Relaxed point defects in LaAl2N3 (Cmc21)

Each is one defect in a periodic cell, named by the atoms that it adds and removes. Nearby atoms may have rearranged, and its site needn't be the most stable one. Unless it was free, the lattice is the bulk crystal's, which may come from another functional.

One N vacancy (Al24La12N35), relaxed in PBEsol:
71
Lattice="10.1885 0 0 -5.0942 8.6903 5.3226 -10.1885 17.3807 21.2903" pbc="T T T"
N 2.903 2.187 1.838
N 7.286 2.187 1.838
Al 3.258 3.86 2.657
Al 6.931 3.86 2.657
N -2.116 6.558 4.496
N 2.116 6.558 4.496
N 5.094 7.1 5.135
N 0 4.347 5.162
La 5.094 4.546 5.194
La 0 7.519 5.165
Al -1.826 4.883 5.312
Al 1.826 4.883 5.312
Al -3.315 7.744 5.306
Al 3.315 7.744 5.306
N -3.03 7.98 7.166
N 3.03 7.98 7.166
N 0 7.341 7.79
La 0 9.933 7.816
La 5.094 6.887 7.852
Al -1.828 6.798 7.967
Al 1.828 6.798 7.967
Al -3.296 9.631 7.991
Al 3.296 9.631 7.991
N -3.067 9.45 9.842
N 3.067 9.45 9.842
N -2.141 12.322 9.827
N 2.141 12.322 9.827
N 0 10.094 10.438
La -5.094 10.532 10.627
Al -1.831 10.634 10.621
Al 1.831 10.634 10.621
N -2.12 10.867 12.473
N 2.12 10.867 12.473
N -7.241 13.803 12.484
N -2.948 13.803 12.484
La -5.094 12.938 13.192
N 0 13.057 13.151
Al -1.83 12.543 13.295
Al 1.83 12.543 13.295
N -7.211 15.253 15.14
N -2.977 15.253 15.14
N -5.094 13.047 15.833
La 0 13.217 15.838
N 0 15.766 15.793
La -5.094 16.205 15.815
Al -6.922 13.577 15.959
Al -3.267 13.577 15.959
Al -8.417 16.43 15.955
Al -1.771 16.43 15.955
N -8.128 16.683 17.81
N -2.061 16.683 17.81
N -5.094 16 18.435
La 0 15.601 18.494
La -5.094 18.608 18.474
N -10.188 19.014 18.49
Al -6.93 15.497 18.614
Al -3.258 15.497 18.614
Al -8.387 18.362 18.622
Al -1.801 18.362 18.622
N -8.113 18.122 20.475
N -2.075 18.122 20.475
N -7.252 21.006 20.466
N -2.936 21.006 20.466
N -5.094 18.822 21.139
La -10.188 19.211 21.067
Al -6.938 19.327 21.275
Al -3.251 19.327 21.275
N -12.33 22.498 23.134
N -8.046 22.498 23.134
La -10.188 21.638 23.813
N -5.094 21.726 23.78
